Relaxed structures from a DFT study of an O vacancy near the interface of amorphous SiO2 on amorphous InGaZnO4 (model 2)

They can include metastable forms and reference structures, such as a clean host or a free molecule. Learned potentials proposed many of the starting structures, and made any amorphous part.

A reaction's end (Ga20H2In20O149Si35Zn20, charge +2), relaxed in HSE06:
246
Lattice="11 0 0 0 11 0 0 0 26.7144" pbc="T T T"
O 4.735 3.152 0.001
In 8.35 5.68 0.002
In 0.001 9.038 0.037
O 3.564 9.063 0.121
Zn 9.005 1.157 0.191
O 6.96 1.415 0.172
O 7.223 3.907 0.546
Zn 10.733 3.502 0.576
O 6.729 6.852 0.709
Zn 5.863 0.063 0.869
O 6.832 9.424 0.882
O 9.741 10.558 0.955
Ga 2.551 10.52 1.064
Zn 2.7 7.593 1.214
O 9.806 7.877 1.339
Zn 2.346 2.571 1.698
O 3.987 6.275 1.708
O 4.224 0.048 1.766
O 9.549 2.417 1.785
O 1.482 9.181 1.802
O 1.005 4.098 1.99
O 9.074 5.346 2.038
O 1.608 0.856 2.115
Zn 10.757 6.517 2.24
In 8.529 9.248 2.231
Zn 10.556 0.736 2.392
In 7.917 3.456 2.572
In 5.758 6.672 2.558
O 3.442 3.322 3.041
O 1.495 6.831 2.95
In 2.854 5.272 3.152
O 6.621 2.066 3.389
O 7.473 7.671 3.417
Ga 4.554 10.281 3.431
O 8.943 10.841 3.511
O 6.782 5.108 3.622
Ga 1.628 8.588 3.613
In 0.066 3.594 3.744
O 3.525 8.784 3.734
Ga 8.522 6.03 3.762
O 6.345 10.228 3.756
Zn 4.82 2.413 3.99
Zn 1.913 0.773 4.126
O 0.219 1.66 4.29
Ga 7.383 0.689 4.367
O 9.179 4.084 4.375
O 4.435 6.272 4.429
O 10.067 6.755 4.415
O 3.825 0.638 4.469
O 0.9 10.005 4.598
O 1.522 4.658 5.05
Zn 10.098 0.135 5.127
Zn 6.893 8.707 5.065
Ga 5.77 5.182 5.283
Ga 3.715 7.728 5.449
O 8.621 1.367 5.627
O 4.612 3.682 5.578
O 1.785 7.796 5.552
Ga 2.796 3.683 6.039
In 0.279 6.318 6.028
O 5.034 9.024 5.953
O 6.651 6.769 6.122
O 8.316 9.58 6.063
O 6.145 0.987 6.222
In 4.315 0.036 6.44
O 2.484 1.877 6.436
In 9.017 3.275 6.366
O 7.07 4.277 6.38
Ga 1.096 9.51 6.433
O 0.024 0.025 6.922
O 9.545 5.363 7.124
O 3.953 6.771 7.095
Zn 7.826 0.437 7.227
Zn 6.118 2.746 7.167
Ga 7.728 5.835 7.309
O 2.687 9.904 7.257
Ga 0.884 1.561 7.375
O 10.845 3.064 7.41
Zn 5.583 7.79 7.47
O 10.872 8.408 7.482
Ga 9.041 8.853 7.531
O 2.804 4.164 7.809
O 7.98 2.344 8.107
O 1.072 6.142 8.129
Ga 2.95 5.927 8.333
O 8.18 7.457 8.382
O 4.398 0.594 8.528
Zn 3.344 2.408 8.471
Zn 10.854 4.626 8.588
O 8.379 10.188 8.707
O 5.259 3.088 8.891
O 7.068 5.329 9.045
O 5.423 8.793 9.039
O 1.669 1.54 9.086
In 3.542 9.701 9.135
Ga 0.628 7.789 9.154
O 2.498 7.845 9.626
Ga 8.491 2.77 9.795
Ga 5.531 4.645 9.871
O 3.973 5.687 9.921
Ga 8.585 6.19 9.854
Zn 9.819 10.736 9.915
O 9.91 1.635 10.11
O 10.325 6.936 10.132
O 9.393 4.423 10.198
In 7.087 9.1 10.161
In 5.218 1.317 10.282
O 0.254 9.421 10.324
Ga 0.632 2.142 10.444
O 1.082 3.905 10.859
O 7.212 2.126 11.024
O 3.434 10.691 10.994
O 4.241 2.968 11.233
Ga 3.492 7.153 11.179
O 7.907 7.32 11.21
O 6.054 10.644 11.302
O 8.7 9.923 11.409
Ga 2.789 4.042 11.62
O 6.188 4.866 11.643
O 5.161 7.877 11.787
In 9.891 8.229 11.794
In 1.548 10.247 11.787
O 0.835 1.198 11.974
Zn 10.586 4.703 11.977
O 2.803 5.813 12.313
In 7.621 0.511 12.406
Zn 5.911 3.195 12.403
O 2.656 8.451 12.385
In 6.536 6.593 12.649
In 4.46 9.711 12.592
O 10.524 6.449 12.85
Zn 1.305 7.204 13.314
O 0.258 9.082 13.326
O 2.623 3.479 13.373
O 6.227 1.801 13.562
H 9.246 6.606 13.617
O 10.414 3.356 13.651
In 1.159 2.014 13.842
O 2.019 10.927 13.879
O 8.304 6.902 13.971
O 8.362 10.865 14.115
O 5.303 10.481 14.229
H 8.277 4.433 14.259
O 5.212 6.166 14.317
In 3.3 5.12 14.352
Si 0.915 9.975 14.558
Si 5.493 0.973 14.778
Si 9.406 3.71 14.894
O 4.068 1.648 15.149
O 2.066 6.598 15.1
O 10.77 10.933 15.162
Si 9.226 10.437 15.358
Si 8.216 7.598 15.489
O 6.656 8.015 15.542
O 9.237 8.817 15.529
O 8.729 2.443 15.637
Si 5.291 7.178 15.623
O 4.051 8.202 15.575
O 1.633 2.627 15.698
O 1.516 9.044 15.714
O 10.108 4.657 16.029
O 6.411 1.158 16.091
Si 2.53 7.855 16.054
Si 3.139 2.486 16.153
O 3.908 4.027 16.179
Si 7.894 1.461 16.643
O 8.699 0.071 16.736
O 8.505 6.565 16.653
O 5.149 6.22 16.902
Si 9.512 5.473 17.306
Si 4.804 4.728 17.413
O 3.15 1.946 17.647
O 2.549 7.581 17.616
O 6.159 3.942 17.677
O 7.821 2.056 18.13
O 10.598 6.229 18.213
O 8.646 4.535 18.263
O 0.749 0.818 18.422
Si 7.439 3.539 18.608
O 3.871 4.75 18.694
Si 2.029 1.789 18.8
Si 2.624 7.943 19.197
O 1.445 3.218 19.267
O 9.912 9.781 19.279
O 3.041 9.473 19.456
Si 10.88 0.066 19.585
Si 10.916 6.578 19.78
O 1.2 7.544 19.812
O 3.726 7.039 19.918
O 2.925 1.096 19.953
O 7.155 3.601 20.171
Si 3.891 5.465 20.158
O 9.947 1.147 20.368
O 0.182 5.168 20.541
O 9.755 7.455 20.493
Si 2.599 10.622 20.519
Si 9.337 9.014 20.631
O 1.004 10.528 20.626
Si 1.318 4.018 20.673
O 5.312 5.322 20.836
O 2.714 4.774 21.003
O 7.745 9.073 20.972
Si 6.463 4.374 21.41
Si 9.428 0.61 21.817
O 1.057 2.896 21.805
O 7.812 0.549 21.944
O 9.866 10.005 21.856
O 3.235 10.498 21.963
O 7.471 5.333 22.178
Si 7.282 10.018 22.236
O 5.773 3.246 22.313
O 5.692 9.893 22.316
O 10.082 1.556 22.943
Si 4.427 10.59 23.017
Si 0.51 2.285 23.186
O 8.809 7.357 23.334
O 9.689 4.97 23.391
O 4.866 1.072 23.458
Si 8.304 5.817 23.466
Si 5.261 2.605 23.669
O 7.872 9.693 23.72
O 1.408 1.218 24.032
O 3.91 3.336 24.23
O 0.53 3.48 24.261
O 0.977 6.005 24.3
O 3.897 9.852 24.337
Si 8.891 8.604 24.36
Si 10.821 4.892 24.503
O 6.422 2.802 24.791
O 7.554 5.556 24.842
O 3.26 7.301 24.838
O 10.327 9.1 24.823
Si 2.079 6.361 25.421
O 5.616 8.306 25.442
Si 4.034 8.629 25.356
Si 1.199 1.263 25.647
Si 3.444 3.511 25.754
O 8.198 8.094 25.773
O 2.751 4.947 25.975
O 10.238 4.914 26.039
O 10.778 1.822 26.182
O 1.524 10.801 26.249
O 2.361 2.352 26.289
Si 6.334 2.866 26.402
Si 6.777 8.198 26.52
O 1.324 7.148 26.613

A reaction's end (Ga20H2In20O149Si35Zn20, charge +2), relaxed in HSE06:
246
Lattice="11 0 0 0 11 0 0 0 26.7144" pbc="T T T"
In 0.015 9.061 0.029
O 6.977 1.442 0.138
O 3.579 9.05 0.145
Zn 9.024 1.182 0.172
O 7.242 3.93 0.511
Zn 10.741 3.542 0.558
O 6.71 6.87 0.701
Zn 5.882 0.099 0.843
O 6.832 9.449 0.864
O 9.752 10.579 0.93
Ga 2.572 10.53 1.055
Zn 2.694 7.579 1.203
O 9.809 7.894 1.313
O 4.248 0.068 1.742
Zn 2.372 2.585 1.668
O 3.987 6.255 1.68
O 9.565 2.435 1.757
O 1.484 9.201 1.783
O 1.031 4.109 1.965
O 9.083 5.365 2.003
O 1.637 0.873 2.095
In 8.534 9.262 2.204
Zn 10.758 6.561 2.252
Zn 10.586 0.751 2.362
In 7.927 3.469 2.533
In 5.746 6.685 2.548
O 1.518 6.854 2.921
O 3.457 3.317 3.032
In 2.857 5.269 3.131
O 6.644 2.067 3.356
O 7.477 7.681 3.391
Ga 4.59 10.287 3.401
O 8.977 10.84 3.483
O 6.789 5.115 3.588
Ga 1.669 8.612 3.586
In 0.084 3.607 3.718
Ga 8.524 6.041 3.72
O 3.571 8.781 3.687
O 6.381 10.232 3.725
Zn 4.845 2.41 3.973
Zn 1.953 0.809 4.117
O 0.235 1.67 4.249
Ga 7.416 0.69 4.325
O 9.186 4.092 4.315
O 10.081 6.777 4.346
O 3.869 0.633 4.445
O 4.447 6.272 4.405
O 0.954 10.025 4.578
O 1.542 4.681 5.013
Zn 6.916 8.715 5.045
Zn 10.134 0.137 5.089
Ga 5.785 5.18 5.251
Ga 3.751 7.735 5.424
O 1.827 7.811 5.513
O 8.639 1.352 5.589
O 4.635 3.687 5.554
O 5.063 9.033 5.926
Ga 2.815 3.693 5.997
In 0.299 6.376 5.972
O 6.661 6.774 6.08
O 8.318 9.608 6.059
O 6.165 0.999 6.221
O 2.507 1.878 6.339
In 9.018 3.261 6.289
O 7.093 4.272 6.338
In 4.343 0.044 6.427
Ga 1.137 9.516 6.415
O 0.047 0.014 6.88
O 9.586 5.366 6.977
O 3.976 6.794 7.078
Zn 7.851 0.429 7.208
Zn 6.151 2.749 7.164
Ga 7.778 5.844 7.223
O 2.727 9.905 7.245
Ga 0.926 1.552 7.291
O 10.867 3.038 7.273
O 10.911 8.379 7.417
Zn 5.613 7.801 7.453
Ga 9.104 8.888 7.498
O 2.827 4.177 7.765
O 8.017 2.335 8.071
O 1.092 6.16 8.127
Ga 2.975 5.942 8.317
O 8.287 7.437 8.283
Zn 10.884 4.611 8.376
O 4.425 0.598 8.53
Zn 3.404 2.445 8.463
O 8.44 10.181 8.721
O 5.303 3.09 8.902
O 1.72 1.593 8.979
O 7.123 5.347 8.958
O 5.488 8.82 9.018
In 3.574 9.689 9.129
Ga 0.654 7.829 9.167
O 2.562 7.808 9.64
Ga 8.571 2.754 9.749
Ga 8.645 6.23 9.746
Ga 5.609 4.691 9.793
O 4.044 5.692 9.87
Zn 9.909 10.678 9.945
O 9.499 4.449 9.973
O 9.97 1.617 10.083
O 0.465 9.525 10.058
O 10.388 6.937 10.206
In 7.155 9.113 10.158
In 5.275 1.272 10.284
Ga 0.696 2.14 10.354
O 1.243 3.865 10.857
O 7.314 2.108 11.019
O 3.51 10.635 11.015
O 7.887 7.289 11.081
Ga 3.574 7.139 11.163
O 4.279 2.842 11.28
Zn 10.92 5.23 11.34
O 6.15 10.635 11.342
O 8.811 9.856 11.464
O 6.209 4.865 11.581
Ga 2.92 3.99 11.666
In 1.575 10.109 11.722
O 0.97 1.095 11.798
O 5.202 7.9 11.79
In 9.643 8.046 12.227
Zn 6.012 3.182 12.327
O 3.022 5.747 12.316
In 7.723 0.497 12.439
O 2.734 8.424 12.422
In 6.555 6.584 12.608
In 4.542 9.73 12.634
O 10.834 6.429 12.783
O 0.298 9.13 13.342
Zn 1.426 7.256 13.364
O 6.189 1.786 13.511
O 2.757 3.45 13.473
In 1.359 1.932 13.599
O 8.162 7.311 13.716
H 8.341 4.212 13.839
O 2.035 10.964 13.894
O 10.689 3.043 14.058
H 7.694 4.168 14.212
O 8.466 10.862 14.166
O 5.311 10.524 14.329
In 3.435 5.159 14.353
O 5.348 6.113 14.396
Si 0.958 9.986 14.595
Si 5.537 1.041 14.816
O 2.209 6.615 15.123
O 4.062 1.656 15.282
Si 8.348 7.482 15.325
O 10.815 10.837 15.336
Si 9.256 10.344 15.435
O 9.319 8.729 15.56
Si 10.688 3.017 15.653
O 4.24 8.157 15.672
O 1.711 9.067 15.67
O 1.403 2.461 15.796
Si 5.428 7.065 15.754
O 6.854 7.751 15.908
O 6.626 1.374 15.981
O 8.981 6.191 16.015
O 9.34 2.225 16.112
Si 2.684 7.868 16.074
Si 3.013 2.445 16.216
O 3.679 3.998 16.265
O 10.717 4.356 16.546
Si 8.064 1.398 16.753
O 8.604 10.884 16.811
O 5.091 6.069 16.968
Si 9.619 5.345 17.234
Si 4.649 4.624 17.5
O 2.599 7.607 17.639
O 3.012 1.885 17.692
O 5.937 3.735 17.771
O 8.425 4.544 17.94
O 7.798 2.012 18.215
O 10.33 6.304 18.301
O 0.653 0.824 18.505
Si 7.353 3.519 18.56
O 3.72 4.738 18.774
Si 1.94 1.773 18.896
Si 2.573 7.946 19.222
O 1.388 3.227 19.309
O 9.834 9.782 19.364
O 2.978 9.476 19.511
Si 10.801 0.059 19.676
Si 10.817 6.608 19.819
O 1.116 7.549 19.751
O 2.852 1.09 20.033
O 3.632 7.038 20.005
O 7.222 3.741 20.131
Si 3.805 5.463 20.231
O 9.883 1.156 20.449
O 0.119 5.184 20.541
O 9.723 7.48 20.627
Si 2.533 10.605 20.589
Si 1.246 4.034 20.713
Si 9.274 9.025 20.726
O 0.939 10.514 20.695
O 5.254 5.31 20.843
O 7.682 9.083 21.044
O 2.638 4.774 21.094
Si 6.469 4.424 21.388
O 0.952 2.892 21.809
Si 9.354 0.633 21.898
O 9.799 10.031 21.94
O 7.738 0.568 22.007
O 3.171 10.474 22.028
O 7.438 5.41 22.172
O 5.83 3.246 22.27
Si 7.218 10.033 22.301
O 5.631 9.893 22.363
O 10.01 1.578 23.022
Si 4.382 10.622 23.056
Si 0.45 2.302 23.215
O 8.794 7.402 23.344
O 4.83 1.12 23.417
O 9.674 5.014 23.375
Si 8.288 5.861 23.462
Si 5.279 2.639 23.629
O 7.817 9.717 23.782
O 1.387 1.241 24.02
O 3.941 3.398 24.188
O 0.511 3.517 24.26
O 0.973 6.039 24.266
Si 8.874 8.638 24.381
O 3.891 9.932 24.415
Si 10.81 4.935 24.486
O 6.44 2.813 24.753
O 7.543 5.58 24.835
O 3.252 7.351 24.8
O 10.309 9.146 24.826
Si 2.079 6.397 25.384
O 5.616 8.32 25.423
Si 4.034 8.654 25.368
Si 1.223 1.285 25.642
Si 3.465 3.552 25.714
O 8.197 8.093 25.788
O 2.759 4.983 25.929
O 10.238 4.958 26.023
O 10.808 1.848 26.181
O 2.391 2.382 26.249
O 1.556 10.822 26.234
Si 6.353 2.894 26.364
Si 6.765 8.214 26.516
O 1.327 7.177 26.58
O 4.755 3.192 26.674
In 8.355 5.725 26.706
